Relaxed point defects in SbTaO5 (P21/c)

Each is one defect in a periodic cell, named by the atoms that it adds and removes. Nearby atoms may have rearranged, and its site needn't be the most stable one. Unless it was free, the lattice is the bulk crystal's, which may come from another functional.

One O vacancy (O79Sb16Ta16, charge +2), loosely relaxed in r2SCAN:
111
Lattice="-2.6636 0 10.6343 -1.3318 -9.6698 5.3171 11.4737 0 5.3406" pbc="T T T"
O 3.958 -0.764 2.47
O 1.143 -1.605 2.923
Sb 0.442 -4.889 3.827
Sb 0.426 -0.056 3.832
O 2.185 -4.093 3.981
O 5.802 -0.824 4.623
O -0.568 -3.247 4.664
O 3.3 -1.496 5.108
O 6.81 -3.331 5.504
O 0.478 -5.631 5.578
O 0.48 -0.799 5.584
O 4.324 -3.986 5.983
O 10.707 -1.588 5.983
Sb -0.212 -7.196 6.485
Ta 6.189 -4.86 6.532
Sb -0.21 -2.365 6.486
O 1.518 -3.198 6.617
Ta 6.194 -0.052 6.566
O 1.562 -7.905 6.711
Ta 3.408 -7.464 6.659
Ta 3.28 -2.477 6.685
O 7.957 -0.746 6.653
O -1.231 -8.832 7.329
O 4.973 -6.328 7.32
O -1.211 -4.003 7.336
O 5.141 -1.591 7.296
O 8.984 -3.226 7.731
O 2.629 -0.961 7.745
O 6.157 -3.951 8.148
O -0.12 -6.42 8.224
O -0.169 -1.624 8.241
O 10.038 -5.667 8.642
O 3.611 -3.38 8.608
O 10.035 -0.83 8.642
O 3.56 -7.976 8.655
Ta 5.502 -7.214 9.226
Sb -0.864 -4.895 9.153
Ta 5.541 -2.43 9.199
Sb -0.871 -0.063 9.155
O 0.826 -8.906 9.332
O 7.271 -6.518 9.3
O 0.914 -4.134 9.276
O 7.279 -1.7 9.334
Ta 2.631 -0.049 9.326
Ta 2.582 -9.57 9.475
Sb 9.026 -7.304 9.479
Sb 9.035 -2.482 9.484
Ta 2.667 -4.648 9.762
O 4.496 -0.887 9.946
O -1.899 -8.074 9.983
O 4.448 -5.66 9.983
O -1.885 -3.247 9.985
O 8.325 -8.864 10.386
O 1.989 -6.353 10.411
O 8.332 -4.04 10.398
O 2.006 -1.552 10.451
O 5.467 -8.174 10.79
O 5.441 -3.375 10.805
O -0.829 -5.63 10.907
O -0.845 -0.797 10.912
O 2.981 -8.811 11.329
O 9.387 -6.427 11.303
O 9.386 -1.596 11.305
O 2.938 -3.953 11.441
Sb -1.55 -7.193 11.805
Sb -1.567 -2.362 11.81
Ta 4.927 -0.077 11.864
O 0.193 -7.991 11.963
O 6.686 -5.615 12.004
Ta 4.96 -4.892 11.953
O 0.187 -3.128 11.992
O 6.667 -0.77 12.005
Sb 8.365 -9.611 12.136
Ta 1.942 -7.258 12.066
Sb 8.417 -4.779 12.149
Ta 1.887 -2.279 12.16
O 3.832 -6.393 12.608
O -2.573 -4.008 12.642
O 3.824 -1.559 12.625
O -2.548 -8.843 12.65
O 7.661 -8.058 13.051
O 1.318 -5.75 13.12
O 7.667 -3.236 13.05
O 4.826 -8.761 13.458
O 4.84 -3.911 13.498
O -1.516 -6.452 13.558
O 2.312 -8.132 13.957
O 8.745 -5.676 13.963
O 2.299 -3.236 13.993
O 8.729 -0.834 13.967
Ta 4.189 -7.246 14.531
Ta 4.184 -2.367 14.55
O -0.453 -8.95 14.642
O 5.949 -6.52 14.633
O 5.956 -1.672 14.638
Ta 1.279 -4.803 14.718
Sb 7.698 -7.308 14.8
Sb 7.7 -2.473 14.796
O -3.22 -8.085 15.307
O 3.14 -5.71 15.272
O 7.005 -8.873 15.713
O 7.003 -4.037 15.704
O 0.626 -6.293 15.864
O 4.15 -8.201 16.12
O 1.661 -8.899 16.575
O 8.049 -6.423 16.619
O 5.28 -5.588 17.279
Sb 7.07 -9.613 17.465
Sb 7.025 -4.785 17.455
O 6.331 -8.065 18.368
O 3.412 -8.707 18.719

One Ta vacancy (O80Sb16Ta15, charge -5), relaxed in r2SCAN:
111
Lattice="-2.6636 0 10.6343 -1.3318 -9.6698 5.3171 11.4737 0 5.3406" pbc="T T T"
O 3.986 -0.935 2.515
O 1.112 -1.626 2.903
Sb 0.463 -4.869 3.818
Sb 0.441 -0.046 3.799
O 2.157 -4.029 3.951
O 5.817 -0.841 4.647
O -0.576 -3.219 4.658
O 3.324 -1.452 5.18
O 6.894 -3.324 5.491
O 0.425 -5.556 5.581
O 0.438 -0.785 5.557
O 4.329 -3.986 6.03
O 10.69 -1.625 5.991
Sb 0.006 -7.205 6.496
Sb -0.215 -2.355 6.487
Ta 6.155 -4.85 6.58
O 1.43 -8.306 6.654
O 1.522 -3.114 6.65
O 7.95 -0.756 6.68
Ta 3.31 -2.345 6.787
O -1.313 -8.889 7.346
O -1.226 -4.002 7.318
O 5.182 -1.559 7.285
O 5.363 -6.347 7.39
O 2.516 -5.674 7.742
O 9.026 -3.21 7.746
O 2.677 -0.912 7.883
O 6.239 -3.859 8.14
O -0.252 -6.453 8.246
O -0.235 -1.593 8.227
O 10.051 -5.639 8.652
O 3.707 -3.27 8.665
O 10.017 -0.845 8.676
O 3.715 -8.126 8.864
Ta 5.434 -7.241 9.125
Sb -0.845 -4.867 9.148
Sb -0.914 -0.016 9.148
Ta 5.518 -2.377 9.215
Ta 2.655 -4.887 9.274
O 7.308 -1.649 9.341
Ta 2.62 -9.579 9.359
O 0.814 -8.907 9.352
O 7.293 -6.535 9.386
O 0.854 -4.059 9.363
Sb 9.012 -7.304 9.528
Sb 9.018 -2.463 9.497
O 4.532 -0.865 9.918
O -1.916 -8.07 9.975
O 4.489 -5.673 9.953
O -1.916 -3.257 9.966
O 8.373 -8.908 10.407
O 8.36 -4.041 10.399
O 1.982 -6.354 10.457
O 1.974 -1.502 10.506
O 5.553 -8.143 10.849
O 5.538 -3.345 10.801
O -0.892 -5.636 10.895
O -0.907 -0.845 10.852
O 9.418 -6.44 11.334
O 9.372 -1.591 11.319
O 2.986 -8.814 11.376
O 3.03 -3.972 11.396
Ta 4.85 -9.605 11.84
Sb -1.552 -7.216 11.794
Sb -1.563 -2.383 11.789
Ta 4.843 -4.842 11.875
O 6.626 -0.765 11.95
O 0.178 -7.993 11.968
O 6.636 -5.579 11.988
O 0.163 -3.175 11.965
Ta 1.952 -7.209 12.085
Sb 8.382 -4.832 12.134
Ta 1.962 -2.504 12.102
Sb 8.339 -9.628 12.162
O -2.586 -8.848 12.613
O 3.851 -6.406 12.609
O -2.577 -4.011 12.62
O 3.841 -1.575 12.592
O 7.709 -3.246 13.046
O 7.642 -8.053 13.063
O 1.349 -5.713 13.099
O 4.845 -8.755 13.494
O -1.556 -6.449 13.532
O 4.882 -3.925 13.472
O 2.345 -8.089 14.002
O 8.71 -5.654 13.982
O 2.381 -3.219 13.972
O 8.693 -0.827 13.96
Ta 4.11 -2.42 14.54
O -0.509 -8.926 14.57
Ta 4.171 -7.243 14.56
O 5.958 -6.487 14.636
O 5.947 -1.677 14.61
Sb 7.683 -7.28 14.797
Sb 7.657 -2.47 14.784
Ta 1.262 -9.581 14.859
Ta 1.175 -5.017 14.898
O -3.244 -8.054 15.246
O 3.164 -5.701 15.293
O 0.49 -6.434 15.61
O 7.028 -8.854 15.713
O 7.024 -4.049 15.712
O 4.256 -8.163 16.143
O 1.797 -8.922 16.585
O 8.038 -6.426 16.629
Ta 3.451 -9.667 17.203
O 5.303 -5.582 17.299
Sb 6.981 -9.614 17.46
Sb 7.011 -4.786 17.467
O 6.352 -8.04 18.391
O 3.554 -8.789 18.829

One Ta vacancy (O80Sb16Ta15, charge -4, atomic moments summing to 0.8 μB), loosely relaxed in r2SCAN:
111
Lattice="-2.6636 0 10.6343 -1.3318 -9.6698 5.3171 11.4737 0 5.3406" pbc="T T T"
O 3.978 -0.926 2.499
O 1.12 -1.601 2.908
Sb 0.469 -4.867 3.821
Sb 0.454 -0.031 3.822
O 2.16 -4.033 3.962
O -0.57 -3.218 4.658
O 5.817 -0.856 4.651
O 3.313 -1.47 5.179
O 6.895 -3.338 5.488
O 0.418 -5.584 5.587
O 0.455 -0.782 5.572
O 4.332 -4.001 6.033
O 10.707 -1.595 5.998
Sb -0.19 -7.169 6.483
Sb -0.201 -2.361 6.486
O 1.482 -8.139 6.63
Ta 6.163 -4.862 6.581
O 1.523 -3.138 6.651
O 7.963 -0.751 6.688
Ta 3.314 -2.364 6.789
O -1.251 -8.847 7.322
O -1.233 -4.005 7.317
O 5.181 -1.571 7.285
O 5.356 -6.353 7.389
O 9.037 -3.194 7.744
O 2.46 -5.787 7.759
O 2.674 -0.931 7.881
O 6.25 -3.868 8.139
O -0.266 -6.461 8.245
O -0.23 -1.609 8.235
O 10.05 -5.636 8.659
O 3.706 -3.311 8.651
O 10.047 -0.813 8.664
O 3.708 -8.147 8.857
Ta 5.421 -7.26 9.116
Sb -0.904 -0.028 9.134
Sb -0.853 -4.85 9.153
Ta 5.522 -2.393 9.21
O 0.835 -8.897 9.303
Ta 2.647 -4.926 9.257
O 0.857 -4.071 9.344
O 7.311 -1.649 9.344
Ta 2.636 -9.612 9.375
O 7.275 -6.523 9.379
Sb 8.985 -7.291 9.494
Sb 9.023 -2.455 9.496
O 4.478 -5.691 9.948
O 4.529 -0.882 9.916
O -1.904 -8.063 9.973
O -1.906 -3.212 9.97
O 8.382 -8.894 10.4
O 8.366 -4.034 10.401
O 1.974 -6.359 10.466
O 1.97 -1.512 10.505
O 5.552 -8.154 10.846
O 5.535 -3.358 10.796
O -0.892 -5.626 10.893
O -0.889 -0.758 10.9
O 9.377 -6.429 11.325
O 9.388 -1.586 11.315
O 2.987 -8.826 11.381
O 3.019 -3.988 11.377
Ta 4.856 -9.613 11.843
Sb -1.546 -7.207 11.797
Sb -1.551 -2.355 11.796
Ta 4.828 -4.853 11.865
Ta 4.783 -0.008 11.882
O 0.174 -8.003 11.962
O 6.631 -5.578 11.993
O 0.159 -3.167 11.953
O 6.632 -0.769 11.954
Ta 1.953 -7.224 12.09
Sb 8.351 -4.791 12.148
Ta 1.969 -2.513 12.1
Sb 8.346 -9.617 12.154
O -2.585 -8.846 12.621
O 3.848 -6.416 12.611
O -2.571 -4 12.626
O 3.837 -1.586 12.591
O 7.687 -8.035 13.058
O 1.343 -5.734 13.112
O 7.701 -3.208 13.052
O 4.855 -8.761 13.494
O -1.562 -6.452 13.54
O 4.875 -3.932 13.463
O 2.349 -8.104 14.004
O 8.711 -5.634 13.983
O 2.372 -3.227 13.97
O 8.701 -0.81 13.968
Ta 4.11 -2.437 14.536
O -0.51 -8.926 14.595
Ta 4.175 -7.254 14.559
O 5.961 -6.487 14.634
O 5.94 -1.67 14.622
Sb 7.684 -7.272 14.801
Sb 7.653 -2.448 14.797
Ta 1.27 -9.601 14.855
Ta 1.175 -5.04 14.908
O -3.246 -8.046 15.278
O 3.16 -5.717 15.297
O 0.462 -6.439 15.637
O 7.041 -8.857 15.705
O 7.04 -4.036 15.715
O 4.259 -8.176 16.141
O 1.796 -8.933 16.583
O 8.046 -6.423 16.631
O 5.317 -5.581 17.302
Sb 6.983 -9.617 17.451
Sb 7.02 -4.775 17.469
O 6.36 -8.036 18.374
O 3.556 -8.798 18.825

One Sb vacancy (O80Sb15Ta16, charge -5), loosely relaxed in r2SCAN:
111
Lattice="-2.6636 0 10.6343 -1.3318 -9.6698 5.3171 11.4737 0 5.3406" pbc="T T T"
O 3.958 -0.91 2.509
O 1.176 -1.558 2.903
Sb 0.467 -4.869 3.817
Sb 0.434 -0.026 3.85
O 2.211 -4.06 4.01
O -0.484 -3.288 4.629
O 5.82 -0.841 4.65
O 3.328 -1.501 5.176
O 6.795 -3.319 5.483
O 0.504 -5.652 5.564
O 0.581 -0.846 5.554
O 4.31 -3.972 6.035
O 10.705 -1.597 6.048
Sb -0.241 -7.207 6.443
Sb -0.248 -2.355 6.466
Ta 6.193 -4.832 6.581
Ta 6.192 -0.02 6.572
O 1.515 -7.98 6.659
Ta 3.281 -7.287 6.743
O 1.512 -3.16 6.668
O 7.949 -0.736 6.688
Ta 3.264 -2.429 6.781
O -1.207 -8.843 7.315
O 5.154 -6.394 7.3
O -1.225 -4.066 7.34
O 5.153 -1.56 7.314
O 2.65 -5.732 7.82
O 9.03 -3.205 7.78
O 2.649 -0.907 7.83
O -0.176 -6.463 8.202
O 6.128 -3.891 8.157
O -0.179 -1.645 8.226
O 10.11 -5.58 8.632
O 10.071 -0.819 8.639
O 3.619 -8.1 8.669
O 3.637 -3.254 8.692
Sb -1.029 -0.071 9.015
Ta 5.549 -7.264 9.199
Sb -0.923 -4.949 9.167
O 0.867 -8.919 9.319
O 0.832 -4.146 9.329
Ta 5.527 -2.338 9.263
O 7.295 -1.709 9.287
Ta 2.618 -9.642 9.414
Sb 9 -7.368 9.387
O 7.238 -6.472 9.403
Ta 2.619 -4.813 9.414
Sb 9.051 -2.466 9.547
O -1.836 -8.08 9.967
O 4.463 -5.693 9.963
O -1.877 -3.295 10.002
O 4.465 -0.829 9.958
O 8.305 -8.879 10.415
O 8.335 -4.074 10.394
O 1.982 -6.34 10.481
O 1.992 -1.516 10.473
O 5.46 -8.165 10.835
O 5.478 -3.374 10.79
O -0.833 -0.807 10.825
O -0.824 -5.717 10.904
O 2.973 -8.823 11.344
O 9.379 -6.433 11.253
O 2.978 -3.987 11.345
O 9.475 -1.718 11.266
Sb -1.609 -7.266 11.843
Sb -1.535 -2.317 11.784
Ta 4.864 -4.89 11.871
O 6.484 -0.95 11.94
Ta 5.011 -0.068 11.869
O 0.21 -7.972 11.979
O 6.617 -5.589 11.974
O 0.203 -3.133 11.983
Ta 1.948 -7.28 12.078
Sb 8.382 -4.823 12.149
Ta 1.983 -2.429 12.072
Sb 8.376 -9.61 12.154
O -2.429 -8.813 12.629
O 3.818 -6.403 12.616
O -2.503 -3.954 12.618
O 3.78 -1.559 12.643
O 7.715 -7.998 12.979
O 1.338 -5.728 13.144
O 7.639 -3.314 13.087
O 4.802 -8.743 13.475
O -1.437 -6.38 13.542
O 4.806 -3.91 13.452
O 2.294 -8.086 13.998
O 8.705 -5.723 13.963
O 2.311 -3.254 14.005
O 8.676 -0.86 14.092
Ta 4.208 -2.37 14.515
O -0.537 -8.992 14.641
Ta 4.198 -7.21 14.562
O 5.922 -6.437 14.582
Ta 1.222 -9.603 14.75
Ta 1.299 -4.791 14.736
O 5.953 -1.691 14.666
Sb 7.598 -7.442 14.843
Sb 7.755 -2.4 14.757
O -3.226 -8.083 15.305
O 3.15 -5.668 15.284
O 6.939 -8.919 15.656
O 7.009 -3.94 15.732
O 0.638 -6.308 15.801
O 4.156 -8.13 16.139
O 1.569 -8.794 16.616
O 8.077 -6.347 16.598
O 5.305 -5.491 17.3
Sb 7.088 -4.753 17.455
O 6.386 -7.974 18.316
O 3.518 -8.753 18.84

One Sb vacancy (O80Sb15Ta16, charge -4, atomic moments summing to 0.8 μB), loosely relaxed in r2SCAN:
111
Lattice="-2.6636 0 10.6343 -1.3318 -9.6698 5.3171 11.4737 0 5.3406" pbc="T T T"
O 3.955 -0.912 2.508
O 1.154 -1.571 2.901
Sb 0.473 -4.867 3.815
Sb 0.436 -0.032 3.839
O 2.212 -4.057 4.005
O -0.486 -3.296 4.615
O 5.819 -0.842 4.65
O 3.325 -1.494 5.176
O 6.802 -3.325 5.482
O 0.492 -5.647 5.562
O 0.557 -0.826 5.555
O 4.317 -3.971 6.032
O 10.703 -1.605 6.05
Sb -0.246 -7.2 6.442
Sb -0.237 -2.362 6.452
Ta 6.188 -4.831 6.584
Ta 6.19 -0.012 6.568
O 1.503 -7.977 6.651
Ta 3.277 -7.287 6.743
O 1.517 -3.158 6.656
O 7.95 -0.738 6.68
Ta 3.272 -2.425 6.78
O -1.235 -8.831 7.321
O 5.154 -6.394 7.299
O -1.227 -4.067 7.331
O 5.161 -1.556 7.316
O 2.647 -5.731 7.818
O 9.027 -3.196 7.765
O 2.653 -0.908 7.83
O -0.19 -6.468 8.21
O 6.144 -3.881 8.157
O -0.183 -1.641 8.21
O 10.111 -5.613 8.613
O 3.618 -8.098 8.669
O 3.649 -3.251 8.688
O 10.042 -0.797 8.666
Sb -1.019 -0.077 9.02
Ta 5.554 -7.269 9.194
Sb -0.889 -4.926 9.162
O 0.855 -8.915 9.313
O 0.853 -4.129 9.326
Ta 5.536 -2.335 9.259
O 7.313 -1.678 9.303
Ta 2.617 -9.641 9.409
Sb 9.002 -7.377 9.35
O 7.249 -6.482 9.389
Ta 2.641 -4.813 9.41
Sb 9.051 -2.489 9.536
O -1.892 -8.086 9.981
O 4.472 -5.69 9.965
O -1.869 -3.293 9.994
O 4.471 -0.836 9.962
O 8.297 -8.856 10.43
O 8.331 -4.091 10.365
O 1.985 -6.336 10.48
O 1.99 -1.514 10.472
O 5.467 -8.159 10.839
O 5.495 -3.373 10.787
O -0.838 -0.797 10.835
O -0.839 -5.718 10.895
O 2.983 -8.821 11.344
O 9.364 -6.446 11.257
O 2.988 -3.985 11.344
O 9.477 -1.739 11.253
Sb -1.529 -2.324 11.778
Sb -1.567 -7.267 11.865
Ta 4.87 -4.887 11.867
O 6.477 -0.948 11.936
Ta 4.991 -0.07 11.876
O 0.227 -7.991 11.973
O 6.628 -5.598 11.989
O 0.201 -3.139 11.98
Sb 8.375 -9.632 12.148
Ta 1.964 -7.274 12.074
Sb 8.385 -4.814 12.125
Ta 1.984 -2.432 12.071
O 3.833 -6.405 12.619
O -2.517 -3.972 12.608
O 3.778 -1.57 12.644
O -2.455 -8.771 12.655
O 7.655 -8.079 13.082
O 1.344 -5.733 13.142
O 7.651 -3.31 13.075
O 4.822 -8.751 13.491
O -1.419 -6.374 13.549
O 4.816 -3.914 13.453
O 2.307 -8.089 13.998
O 8.719 -5.705 13.959
O 2.313 -3.258 14.003
O 8.684 -0.862 14.111
Ta 4.205 -2.375 14.517
O -0.536 -8.989 14.629
Ta 4.179 -7.218 14.561
O 5.944 -6.471 14.62
Ta 1.297 -4.791 14.736
O 5.958 -1.696 14.663
Ta 1.221 -9.606 14.752
Sb 7.678 -7.295 14.825
Sb 7.754 -2.405 14.752
O -3.247 -8.077 15.292
O 3.156 -5.672 15.283
O 7.027 -3.965 15.718
O 6.953 -8.845 15.775
O 0.638 -6.305 15.801
O 4.161 -8.142 16.134
O 1.559 -8.79 16.607
O 8.065 -6.385 16.607
O 5.306 -5.494 17.292
Sb 7.073 -4.745 17.457
O 6.259 -8.003 18.286
O 3.499 -8.767 18.848

One interstitial O atom (O81Sb16Ta16, charge -2), loosely relaxed in r2SCAN:
113
Lattice="-2.6636 0 10.6343 -1.3318 -9.6698 5.3171 11.4737 0 5.3406" pbc="T T T"
O 0.72 -1.744 3.009
Sb 0.412 -4.825 3.859
O 2.184 -4.095 3.954
O 5.849 -0.867 4.604
O -0.594 -8.053 4.676
O -0.619 -3.241 4.715
O 3.315 -1.524 5.082
O 6.846 -3.346 5.44
O 0.419 -5.574 5.607
O 0.464 -0.765 5.596
O 4.321 -3.992 5.957
O 10.696 -1.573 6.003
O 1.529 -7.871 6.516
Sb -0.242 -7.168 6.491
Ta 6.164 -4.856 6.496
Sb -0.221 -2.334 6.492
Ta 6.222 -0.065 6.522
O 1.511 -3.146 6.625
O 7.999 -0.753 6.638
Ta 3.309 -7.255 6.69
Ta 3.309 -2.457 6.676
O 5.158 -6.404 7.24
O 5.155 -1.586 7.24
O -1.244 -3.982 7.349
O -1.268 -8.77 7.359
O 9.001 -3.187 7.748
O 2.643 -0.908 7.738
O 2.659 -5.733 7.781
O 6.154 -3.917 8.091
O 1.021 -9.589 8.22
O -0.212 -1.593 8.246
O -0.193 -6.443 8.26
O 3.635 -8.07 8.637
O 3.649 -3.258 8.624
O 9.979 -5.631 8.678
O 9.935 -0.72 8.728
Sb -0.609 -9.587 9.217
Ta 5.501 -7.238 9.195
Sb -0.9 -4.867 9.172
Ta 5.505 -2.416 9.194
Sb -0.907 -0.036 9.176
O 7.269 -6.492 9.302
O 0.839 -4.072 9.302
O 7.255 -1.652 9.298
Ta 2.57 -9.586 9.395
Ta 2.62 -4.799 9.383
Sb 8.996 -7.287 9.504
Sb 9.026 -2.37 9.475
O 4.487 -5.693 9.902
O 4.482 -0.855 9.894
O -1.896 -8.036 10.025
O -1.903 -3.227 10.025
O 1.012 -8.602 10.272
O 8.348 -8.846 10.447
O 8.321 -3.944 10.403
O 2.006 -1.537 10.392
O 1.979 -6.255 10.482
O 5.557 -8.197 10.76
O 5.51 -3.367 10.76
O -0.853 -5.635 10.92
O -0.89 -0.785 10.924
O 3.128 -8.845 11.308
O 9.355 -6.381 11.315
O 3.032 -3.98 11.293
O 9.368 -1.555 11.34
Ta 4.857 -0.019 11.821
Ta 1.814 -7.472 11.883
Sb -1.624 -7.152 11.86
Ta 4.82 -4.891 11.865
Sb -1.576 -2.327 11.879
O 6.632 -5.558 11.955
O 0.176 -3.098 12.008
Ta 1.982 -2.407 12.035
O 6.633 -0.732 11.961
Sb 8.347 -4.735 12.135
Sb 8.383 -9.602 12.216
O 0.011 -7.955 12.336
O 3.819 -6.441 12.538
O 3.96 -1.629 12.527
O -2.588 -4.045 12.63
O -2.614 -8.826 12.679
O 7.641 -8.009 13.046
O 1.322 -5.808 13.035
O 7.671 -3.193 13.083
O 1.644 -0.93 13.091
O 4.867 -8.776 13.428
O 4.853 -3.952 13.448
O -1.648 -6.422 13.616
O 2.31 -8.132 13.875
O 2.362 -3.312 13.936
O 8.706 -5.636 13.974
O 8.696 -0.811 13.995
Ta 4.167 -7.241 14.431
Ta 4.189 -2.385 14.485
O 5.939 -6.511 14.611
Ta 1.3 -4.862 14.584
O 5.962 -1.669 14.627
Ta 1.283 -9.662 14.664
O -0.495 -8.961 14.688
Sb 7.685 -7.295 14.803
Sb 7.693 -2.454 14.839
O 3.153 -5.697 15.205
O 6.982 -8.825 15.746
O 0.671 -6.33 15.724
O 6.999 -4.025 15.729
O 4.146 -8.182 16.038
O 1.656 -8.821 16.59
O 8.008 -6.401 16.635
O 5.277 -5.575 17.276
Sb 7.021 -9.601 17.482
Sb 6.995 -4.763 17.488
O 6.309 -8.048 18.393
O 3.483 -8.744 18.727

One interstitial O atom (O81Sb16Ta16, charge -1, atomic moments summing to 0.9 μB), loosely relaxed in r2SCAN:
113
Lattice="-2.6636 0 10.6343 -1.3318 -9.6698 5.3171 11.4737 0 5.3406" pbc="T T T"
O 0.927 -1.727 2.97
Sb 0.422 -4.85 3.836
O 2.18 -4.089 3.964
O 5.819 -0.847 4.619
O -0.598 -3.239 4.68
O 3.29 -1.513 5.094
O 6.84 -3.328 5.466
O 0.415 -5.577 5.589
O 0.444 -0.799 5.571
O 4.322 -3.975 5.98
O 10.703 -1.586 5.988
O 1.544 -7.866 6.437
Sb -0.236 -7.177 6.468
Ta 6.177 -4.846 6.524
Sb -0.228 -2.359 6.488
Ta 6.207 -0.041 6.543
O 1.515 -3.151 6.636
O 7.977 -0.752 6.649
Ta 3.312 -7.255 6.702
Ta 3.296 -2.439 6.702
O -1.279 -8.796 7.329
O 5.158 -6.393 7.264
O -1.243 -4.001 7.33
O 5.15 -1.57 7.258
O 9.007 -3.195 7.734
O 2.651 -5.744 7.799
O 2.65 -0.903 7.762
O 6.156 -3.905 8.117
O -0.184 -6.464 8.237
O -0.206 -1.609 8.239
O 0.998 -9.311 8.267
O 3.65 -3.252 8.638
O 3.625 -8.083 8.653
O 10.004 -5.647 8.654
O 10.015 -0.767 8.682
Sb -0.893 -4.891 9.147
Sb -0.738 -9.654 9.164
Ta 5.498 -7.228 9.206
Ta 5.517 -2.394 9.206
Sb -0.898 -0.049 9.163
O 7.269 -6.499 9.307
O 0.841 -4.089 9.292
O 7.279 -1.652 9.302
Ta 2.564 -9.591 9.423
Ta 2.626 -4.786 9.382
Sb 9 -7.298 9.486
Sb 9.034 -2.41 9.472
O 4.476 -5.686 9.92
O 4.487 -0.845 9.917
O -1.899 -8.059 10.001
O -1.904 -3.244 9.992
O 0.856 -8.686 10.183
O 8.332 -8.861 10.412
O 8.328 -3.982 10.388
O 1.997 -1.513 10.423
O 1.973 -6.28 10.481
O 5.516 -8.18 10.784
O 5.502 -3.35 10.777
O -0.85 -5.651 10.897
O -0.876 -0.79 10.92
O 3.053 -8.823 11.326
O 9.354 -6.405 11.301
O 3.014 -3.98 11.305
O 9.363 -1.577 11.323
Sb -1.593 -7.18 11.834
Sb -1.564 -2.366 11.826
Ta 4.824 -4.865 11.875
Ta 4.854 -0.023 11.851
Ta 1.899 -7.335 11.989
O 6.619 -5.563 11.959
O 0.18 -3.148 11.964
Ta 1.961 -2.414 12.046
O 6.628 -0.738 11.969
Sb 8.346 -4.757 12.127
Sb 8.369 -9.608 12.174
O 0.1 -7.954 12.244
O 3.804 -6.422 12.568
O -2.579 -4.039 12.62
O 3.906 -1.601 12.559
O -2.592 -8.836 12.657
O 7.637 -8.035 13.044
O 1.338 -5.757 13.082
O 7.667 -3.205 13.061
O 1.511 -0.962 13.13
O 4.844 -8.757 13.445
O 4.84 -3.929 13.459
O -1.592 -6.432 13.585
O 2.323 -8.105 13.946
O 8.712 -5.656 13.957
O 2.357 -3.288 13.963
O 8.703 -0.82 13.979
Ta 4.174 -7.227 14.493
Ta 4.179 -2.372 14.512
O -0.49 -8.954 14.645
O 5.95 -6.507 14.621
O 5.957 -1.667 14.629
Ta 1.288 -9.649 14.685
Ta 1.296 -4.814 14.652
Sb 7.688 -7.303 14.796
Sb 7.688 -2.464 14.813
O 3.167 -5.676 15.235
O -3.256 -8.068 15.294
O 6.995 -8.851 15.723
O 0.692 -6.313 15.746
O 7.001 -4.034 15.713
O 4.16 -8.172 16.085
O 1.657 -8.818 16.617
O 8.026 -6.415 16.623
O 5.282 -5.573 17.285
Sb 7.025 -9.611 17.467
Sb 7.009 -4.773 17.469
O 6.317 -8.052 18.373
O 3.478 -8.744 18.756

One interstitial Ta atom (O80Sb16Ta17, charge +5), loosely relaxed in r2SCAN:
113
Lattice="-2.6636 0 10.6343 -1.3318 -9.6698 5.3171 11.4737 0 5.3406" pbc="T T T"
O 3.956 -0.858 2.438
O 1.176 -1.586 2.937
Sb 0.438 -4.888 3.795
Sb 0.356 -0.104 3.836
O 2.174 -4.086 3.976
Ta 4.098 -0.278 4.2
O 5.841 -0.887 4.639
O -0.554 -3.253 4.651
O 3.172 -1.64 5.066
O 0.469 -5.658 5.549
O 6.814 -3.321 5.486
O 0.499 -0.81 5.59
O 4.286 -4.002 5.997
O 10.7 -1.566 5.967
Sb -0.31 -7.234 6.317
Ta 6.206 -4.808 6.529
Sb -0.217 -2.378 6.475
Ta 3.443 -7.272 6.573
Ta 6.202 -0.01 6.634
O 1.514 -3.208 6.677
Ta 3.254 -2.489 6.741
O 7.947 -0.727 6.654
O 1.48 -7.869 6.834
O -1.228 -8.825 7.301
O 5.04 -6.4 7.286
O -1.215 -4.04 7.313
O 5.148 -1.559 7.291
O 8.981 -3.219 7.704
O 2.635 -0.909 7.737
O 2.542 -5.789 7.971
O 5.955 -8.735 8.138
O -0.189 -6.45 8.183
O 6.117 -3.916 8.152
O -0.174 -1.667 8.241
O 10.033 -5.671 8.601
O 3.645 -3.206 8.642
O 10.029 -0.836 8.605
O 3.298 -8.085 8.699
Ta 1.513 -7.194 8.866
Sb -0.882 -0.097 9.115
Ta 5.529 -7.212 9.228
Sb -0.964 -4.781 9.178
Ta 5.594 -2.368 9.226
O 0.837 -8.946 9.349
O 7.249 -6.49 9.278
O 0.855 -4.137 9.319
O 7.324 -1.656 9.333
Sb 8.997 -7.306 9.392
Ta 2.58 -0.103 9.391
Ta 2.695 -4.544 9.544
Sb 9.05 -2.499 9.461
O -1.868 -8.092 9.958
O 4.399 -5.678 9.957
O -1.904 -3.202 9.986
O 4.489 -0.857 9.977
O 8.303 -8.846 10.339
O 8.329 -4.055 10.362
O 1.992 -1.628 10.407
O 1.898 -6.357 10.482
O 5.416 -8.167 10.794
O -0.796 -5.708 10.822
O 5.449 -3.377 10.787
O -0.86 -0.775 10.899
O 9.352 -6.439 11.245
O 2.924 -8.857 11.299
O 9.393 -1.609 11.281
O 2.951 -4.016 11.391
Sb -1.563 -7.208 11.808
Sb -1.577 -2.325 11.82
Ta 4.901 -4.929 11.872
Ta 4.884 -0.06 11.866
O 0.204 -7.983 11.965
O 6.644 -5.621 11.958
O 0.163 -3.141 11.971
O 6.623 -0.754 11.991
Sb 8.353 -9.594 12.093
Sb 8.367 -4.775 12.117
Ta 1.902 -2.407 12.108
Ta 1.966 -7.376 12.29
O -2.555 -8.861 12.619
O 3.814 -6.434 12.63
O -2.568 -3.994 12.615
O 3.814 -1.588 12.619
O 7.668 -8.038 13.021
O 7.674 -3.224 13.032
O 1.319 -5.736 13.1
O 4.817 -8.737 13.52
O -1.506 -6.449 13.543
O 4.86 -3.976 13.478
O 8.752 -5.676 13.927
O 8.718 -0.834 13.931
O 2.298 -8.138 14.032
O 2.31 -3.24 13.977
Ta 4.274 -2.459 14.467
Ta 4.241 -7.191 14.599
O 5.964 -1.644 14.607
O -0.479 -8.963 14.664
O 5.984 -6.486 14.652
Ta 1.277 -4.755 14.677
Sb 7.714 -7.319 14.782
Sb 7.698 -2.448 14.774
O -3.25 -8.108 15.204
O 3.116 -5.695 15.28
O 7.015 -8.887 15.672
O 0.574 -6.344 15.693
O 7.006 -4.022 15.669
O 4.14 -8.165 16.169
O 1.608 -8.854 16.605
O 8.07 -6.42 16.586
O 5.276 -5.568 17.267
Sb 7.048 -9.629 17.422
Sb 7.026 -4.77 17.42
O 6.292 -8.065 18.293
